Relaxed structures: Pnma FeB(110) on Fm-3m TiN(100)

2 cells of FeB(110) on 6 of TiN(100), with [001] along [001]; the film is strained by +4.1% and +2.3% in the plane and −3.5% along its normal. The learned potential PET-MAD placed the film on the substrate, for up to three pairs of terminations. DFT then relaxed up to 6 Å on each side of the interface, with the rest of the substrate held and the rest of the film rigid, and the same atoms of each slab alone.

The interface (36 B, 36 Fe, 36 N and 36 Ti atoms), relaxed in r2SCAN+rVV10:
144
Lattice="2.9929 2.9929 0 -8.9787 8.9787 0 0 0 38.4" pbc="T T F"
N -2.991 2.993 7.596
N 0.001 2.993 7.596
N -5.984 5.985 7.596
N -2.991 5.985 7.596
N -8.977 8.978 7.596
N -5.984 8.978 7.596
Ti -1.496 4.487 7.778
Ti 1.497 4.487 7.778
Ti -4.489 7.48 7.778
Ti -1.496 7.48 7.778
Ti -7.482 10.473 7.778
Ti -4.489 10.473 7.778
N 1.496 1.495 9.759
Ti -0.002 2.991 9.779
Ti 2.991 2.991 9.779
N -1.497 4.488 9.759
N 1.496 4.488 9.759
Ti -2.995 5.984 9.779
Ti -0.002 5.984 9.779
N -4.49 7.481 9.759
N -1.497 7.481 9.759
Ti -5.988 8.977 9.779
Ti -2.995 8.977 9.779
N -4.49 10.473 9.759
Ti 1.494 1.496 11.859
N 0 2.992 11.889
N 2.992 2.992 11.889
Ti -1.499 4.489 11.859
Ti 1.494 4.489 11.859
N -2.993 5.985 11.889
N 0 5.985 11.889
Ti -4.492 7.482 11.859
Ti -1.499 7.482 11.859
N -5.986 8.977 11.889
N -2.993 8.977 11.889
Ti -4.492 10.475 11.859
N 1.457 1.508 14.003
Ti -3.015 3.015 13.979
Ti -0.049 3.015 14.027
Ti 2.955 2.998 14.031
N -4.5 4.523 13.998
N -1.52 4.515 13.976
N 1.458 4.506 13.991
Ti -6.005 6.026 14.023
Ti -2.993 6.012 14.021
N -4.51 7.516 13.978
Ti -6.016 9.001 13.979
N -4.521 10.497 13.974
N -0.083 3.004 16.148
N 2.885 3.004 16.131
N -3.039 3.05 16.074
Ti -1.541 4.54 16.116
N -5.995 6.056 16.124
N -3.002 6.08 16.124
Ti -4.528 7.58 16.133
N -6.051 9.021 16.098
Ti -4.552 10.52 16.105
Ti 1.412 1.479 16.171
Ti -4.458 4.548 16.163
Ti 1.378 4.54 16.176
N -4.513 7.673 18.111
N 1.31 1.419 18.232
Ti 2.868 2.88 18.223
N 1.265 4.538 18.176
N -1.554 4.575 18.205
N -4.413 4.676 18.247
Ti -2.886 6.095 18.218
Ti -6.073 6.163 18.203
N -4.573 10.509 18.192
Ti -0.211 3.102 18.261
Ti -6.046 9.017 18.731
Ti -0.088 6.052 19.028
Fe 0.612 1.232 20.169
Fe -4.326 5.5 20.181
B -2.296 6.464 20.413
B -0.959 2.676 20.522
B -5.71 7.088 20.518
B -6.402 11.174 20.456
Fe 1 3.685 20.928
Fe -3.713 8.103 20.941
Fe -1.486 4.666 21.317
Fe -6.041 9.113 21.318
B -2.463 2.711 21.436
B -7.098 7.182 21.544
B 1.571 1.733 21.842
B -3.154 6.088 21.828
Fe -1.122 7.035 22.153
Fe -8.507 8.712 22.236
Fe -0.553 2.152 22.554
Fe -5.144 6.572 22.569
B 1.412 3.123 22.919
B -3.148 7.541 22.896
B -2.141 3.566 23.019
B -6.614 8.059 23.072
Fe -0.069 4.633 23.427
Fe -4.584 9.109 23.46
Fe -2.57 5.609 23.812
Fe -7.014 10.14 23.833
B -3.503 3.658 24.16
B -7.986 8.16 24.191
B 0.476 2.687 24.351
B -4.054 7.15 24.351
Fe -0.546 0.657 24.718
Fe -5.062 5.101 24.707
Fe -1.581 3.099 25.094
Fe -6.07 7.588 25.094
B 0.404 4.081 25.45
B -4.086 8.57 25.45
B -3.088 4.579 25.627
B -7.577 9.069 25.627
Fe -1.077 5.588 25.983
Fe -5.566 10.077 25.983
Fe 0.953 2.134 26.336
Fe -3.537 6.623 26.336
B -0.029 0.149 26.692
B -4.519 4.639 26.692
B -0.528 3.641 26.869
B -5.017 8.13 26.869
Fe -1.537 1.63 27.225
Fe -6.026 6.12 27.225
Fe -2.572 4.09 27.578
Fe -7.061 8.579 27.578
B -0.588 5.072 27.934
B -5.077 9.561 27.934
B 0.41 1.081 28.111
B -4.079 5.571 28.111
Fe -2.068 6.579 28.467
Fe -6.558 11.068 28.467
Fe -0.039 3.125 28.82
Fe -4.528 7.615 28.82
B -1.021 1.141 29.175
B -5.51 5.63 29.175
B -1.519 4.632 29.352
B -6.009 9.122 29.352
Fe -2.528 2.621 29.708
Fe -7.017 7.111 29.708
Fe -3.563 5.081 30.061
Fe -8.053 9.571 30.061
B -1.579 6.063 30.417
B -6.068 10.553 30.417
B -0.581 2.072 30.594
B -5.07 6.562 30.594
Fe 1.43 3.081 30.95
Fe -3.06 7.57 30.95

The strained slab of Pnma FeB(110) alone (36 B and 36 Fe atoms), relaxed in r2SCAN+rVV10:
72
Lattice="2.9929 2.9929 0 -8.9787 8.9787 0 0 0 24" pbc="T T F"
Fe 0.101 1.325 6.662
Fe -4.388 5.814 6.662
B 2.068 2.385 6.845
B -2.421 6.875 6.845
B -1.243 2.828 7.035
B -5.732 7.317 7.035
Fe 0.686 3.827 7.433
Fe -3.804 8.316 7.433
Fe -1.72 4.898 7.744
Fe -6.209 9.387 7.744
B -2.693 2.911 7.947
B -7.182 7.4 7.947
B 1.275 1.852 8.295
B -3.214 6.341 8.295
Fe -4.233 4.318 8.614
Fe -8.722 8.807 8.614
Fe -0.78 2.255 9.071
Fe -5.269 6.744 9.071
B 1.197 3.253 9.383
B -3.293 7.743 9.383
B -2.31 3.73 9.515
B -6.799 8.22 9.515
Fe -0.269 4.793 9.896
Fe -4.759 9.282 9.896
Fe -2.722 5.793 10.273
Fe -7.212 10.282 10.273
B -3.677 3.834 10.631
B -8.166 8.323 10.631
B 0.291 2.849 10.824
B -4.198 7.338 10.824
Fe -0.731 0.804 11.181
Fe -5.221 5.293 11.181
Fe -1.763 3.276 11.556
Fe -6.252 7.766 11.556
B 0.222 4.258 11.911
B -4.268 8.748 11.911
B -3.27 4.757 12.089
B -7.759 9.246 12.089
Fe -1.259 5.765 12.444
Fe -5.748 10.255 12.444
Fe 0.771 2.312 12.797
Fe -3.719 6.801 12.797
B -0.211 0.327 13.153
B -4.7 4.817 13.153
B -0.71 3.819 13.33
B -5.199 8.308 13.33
Fe -1.718 1.808 13.686
Fe -6.208 6.297 13.686
Fe -2.754 4.268 14.039
Fe -7.243 8.757 14.039
B -0.769 5.25 14.395
B -5.259 9.739 14.395
B 0.228 1.259 14.572
B -4.261 5.748 14.572
Fe 2.239 2.267 14.928
Fe -2.25 6.757 14.928
Fe -0.221 3.303 15.281
Fe -4.71 7.792 15.281
B -1.202 1.319 15.636
B -5.692 5.808 15.636
B -1.701 4.81 15.814
B -6.191 9.299 15.814
Fe -2.71 2.799 16.169
Fe -7.199 7.288 16.169
Fe 0.744 0.77 16.522
Fe -3.745 5.259 16.522
B -1.761 6.241 16.878
B -6.25 10.73 16.878
B -0.763 2.25 17.055
B -5.252 6.739 17.055
Fe 1.248 3.259 17.411
Fe -3.241 7.748 17.411

The interface (36 B, 36 Fe, 36 N and 36 Ti atoms), relaxed in r2SCAN+rVV10:
144
Lattice="2.9929 2.9929 0 -8.9787 8.9787 0 0 0 38.4" pbc="T T F"
N -2.991 2.993 7.641
N 0.001 2.993 7.641
N -5.984 5.985 7.641
N -2.991 5.985 7.641
N -8.977 8.978 7.641
N -5.984 8.978 7.641
Ti -1.496 4.487 7.824
Ti 1.497 4.487 7.824
Ti -4.489 7.48 7.824
Ti -1.496 7.48 7.824
Ti -7.482 10.473 7.824
Ti -4.489 10.473 7.824
N 1.496 1.495 9.805
Ti -0.002 2.991 9.825
Ti 2.991 2.991 9.825
N -1.497 4.488 9.805
N 1.496 4.488 9.805
Ti -2.995 5.984 9.825
Ti -0.002 5.984 9.825
N -4.49 7.481 9.805
N -1.497 7.481 9.805
Ti -5.988 8.977 9.825
Ti -2.995 8.977 9.825
N -4.49 10.473 9.805
Ti 1.494 1.496 11.905
N 0 2.992 11.934
N 2.992 2.992 11.934
Ti -1.499 4.489 11.905
Ti 1.494 4.489 11.905
N -2.993 5.985 11.934
N 0 5.985 11.934
Ti -4.492 7.482 11.905
Ti -1.499 7.482 11.905
N -5.986 8.977 11.934
N -2.993 8.977 11.934
Ti -4.492 10.475 11.905
N -1.487 1.517 14.033
Ti -2.988 2.997 14.035
N -1.496 4.497 14.01
N -7.495 7.502 14.033
N -4.512 7.491 14.01
N -1.51 7.484 14.012
Ti -6.007 9.009 14.04
Ti -3.022 8.992 14.042
Ti 0.01 0.017 14.086
N 1.501 1.518 14.061
Ti 0.012 3.016 14.066
Ti -3.001 5.98 14.052
Ti -1.458 1.565 16.149
Ti -1.502 4.516 16.112
N -3.043 5.982 16.149
Ti -7.508 7.52 16.141
Ti -4.566 7.493 16.1
Ti -1.531 7.457 16.121
N -3.041 8.968 16.089
N 0.029 0.055 16.247
Ti 1.538 1.547 16.241
N -3.004 3.02 16.187
N 0.043 3.057 16.184
N -6.004 9.011 16.203
Ti -3.112 8.969 18.086
N -1.387 1.665 18.165
N -1.563 4.558 18.196
Ti -3.032 5.898 18.198
N -4.616 7.435 18.154
Ti -0.021 3.23 18.294
N -1.627 7.461 18.259
N 1.558 1.61 18.38
N -7.461 7.473 18.377
Ti -8.832 8.992 18.399
Ti -3.091 3.102 18.454
Ti -5.986 9.012 18.737
B -1.235 1.703 19.62
B -4.718 7.044 19.597
Fe -2.67 7.65 20.198
Fe 1.423 2.653 20.273
Fe -6.966 7.115 20.447
B -0.686 3.15 20.681
Fe 0.327 5.19 20.83
B -4.989 8.174 20.794
B -0.919 6.786 20.989
B -5.556 11.345 20.996
Fe -2.024 4.879 21.441
Fe -6.548 9.425 21.471
Fe -4.339 6.029 21.67
Fe -0.045 1.321 21.775
B -2.325 6.956 22.08
B 2.043 2.374 22.156
B -5.862 7.526 22.229
B -1.449 2.929 22.281
Fe -3.893 8.473 22.631
Fe 0.49 3.757 22.734
Fe -4.968 10.851 23.037
Fe -0.481 6.322 23.062
B -1.512 4.311 23.395
B -5.99 8.854 23.399
B -1.966 7.867 23.531
B 2.47 3.297 23.585
Fe -2.944 5.886 23.924
Fe -7.492 10.321 23.942
Fe -0.96 2.354 24.305
Fe -5.411 6.92 24.267
B -3.368 7.941 24.626
B 1.081 3.384 24.682
B -2.413 3.899 24.859
B -6.902 8.389 24.859
Fe -0.428 4.881 25.215
Fe -4.918 9.371 25.215
Fe -1.464 7.341 25.568
Fe -5.953 11.83 25.568
B -2.472 5.33 25.924
B -6.962 9.819 25.924
B 1.518 4.332 26.101
B -2.971 8.822 26.101
Fe 0.537 2.348 26.457
Fe -3.953 6.837 26.457
Fe -1.923 3.383 26.81
Fe -6.413 7.873 26.81
B 0.088 4.392 27.165
B -4.402 8.881 27.165
B -3.404 4.891 27.343
B -7.893 9.38 27.343
Fe -1.419 5.873 27.698
Fe -5.909 10.362 27.698
Fe 2.034 3.843 28.051
Fe -2.455 8.332 28.051
B 1.026 1.832 28.407
B -3.464 6.321 28.407
B 0.527 5.324 28.584
B -3.962 9.813 28.584
Fe -0.455 3.339 28.94
Fe -4.944 7.829 28.94
Fe -2.915 4.375 29.293
Fe -7.404 8.864 29.293
B -0.904 5.383 29.649
B -5.393 9.873 29.649
B 0.094 1.393 29.826
B -4.395 5.882 29.826
Fe 2.079 2.375 30.182
Fe -2.411 6.864 30.182
Fe 1.043 4.834 30.535
Fe -3.446 9.324 30.535
B 0.034 2.823 30.89
B -4.455 7.313 30.89

The strained slab of Pnma FeB(110) alone (36 B and 36 Fe atoms), relaxed in r2SCAN+rVV10:
72
Lattice="2.9929 2.9929 0 -8.9787 8.9787 0 0 0 24" pbc="T T F"
B -0.672 2.024 6.519
B -5.161 6.513 6.519
Fe 1.437 3.152 6.838
Fe -3.053 7.641 6.838
B -0.634 3.538 7.266
Fe 0.434 5.457 7.271
B -5.123 8.027 7.266
Fe -4.055 9.946 7.271
B -1.048 6.919 7.603
B -5.538 11.408 7.603
Fe -2.045 4.993 8.018
Fe -6.534 9.482 8.018
Fe 0.057 1.5 8.373
Fe -4.433 5.989 8.373
B 2.057 2.508 8.719
B -2.432 6.998 8.719
B -1.438 3.075 8.89
B -5.927 7.564 8.89
Fe 0.493 3.993 9.282
Fe -3.996 8.482 9.282
Fe -0.523 6.453 9.658
Fe -5.013 10.943 9.658
B -1.543 4.428 10.013
B -6.032 8.917 10.013
B 2.45 3.433 10.17
B -2.04 7.922 10.17
Fe -3.004 5.956 10.556
Fe -7.493 10.445 10.556
Fe -0.987 2.487 10.9
Fe -5.476 6.977 10.9
B 1.052 3.519 11.258
B -3.437 8.008 11.258
B -2.458 4.006 11.468
B -6.947 8.495 11.468
Fe -0.474 4.988 11.824
Fe -4.963 9.477 11.824
Fe -1.509 7.448 12.176
Fe -5.999 11.937 12.176
B -2.518 5.437 12.532
B -7.007 9.926 12.532
B 1.473 4.439 12.709
B -3.016 8.928 12.709
Fe 0.491 2.455 13.065
Fe -3.998 6.944 13.065
Fe -1.969 3.49 13.418
Fe -6.458 7.98 13.418
B 0.042 4.499 13.774
B -4.447 8.988 13.774
B -3.449 4.997 13.951
B -7.939 9.487 13.951
Fe -1.465 5.979 14.307
Fe -5.954 10.469 14.307
Fe 1.989 3.95 14.66
Fe -2.501 8.439 14.66
B 0.98 1.939 15.016
B -3.509 6.428 15.016
B 0.482 5.43 15.193
B -4.008 9.92 15.193
Fe -0.5 3.446 15.549
Fe -4.99 7.935 15.549
Fe -2.96 4.481 15.901
Fe -7.449 8.971 15.901
B -0.949 5.49 16.257
B -5.439 9.979 16.257
B 0.049 1.499 16.435
B -4.441 5.989 16.435
Fe 2.033 2.481 16.79
Fe -2.456 6.971 16.79
Fe 0.998 4.941 17.143
Fe -3.492 9.43 17.143
B -0.011 2.93 17.499
B -4.5 7.42 17.499
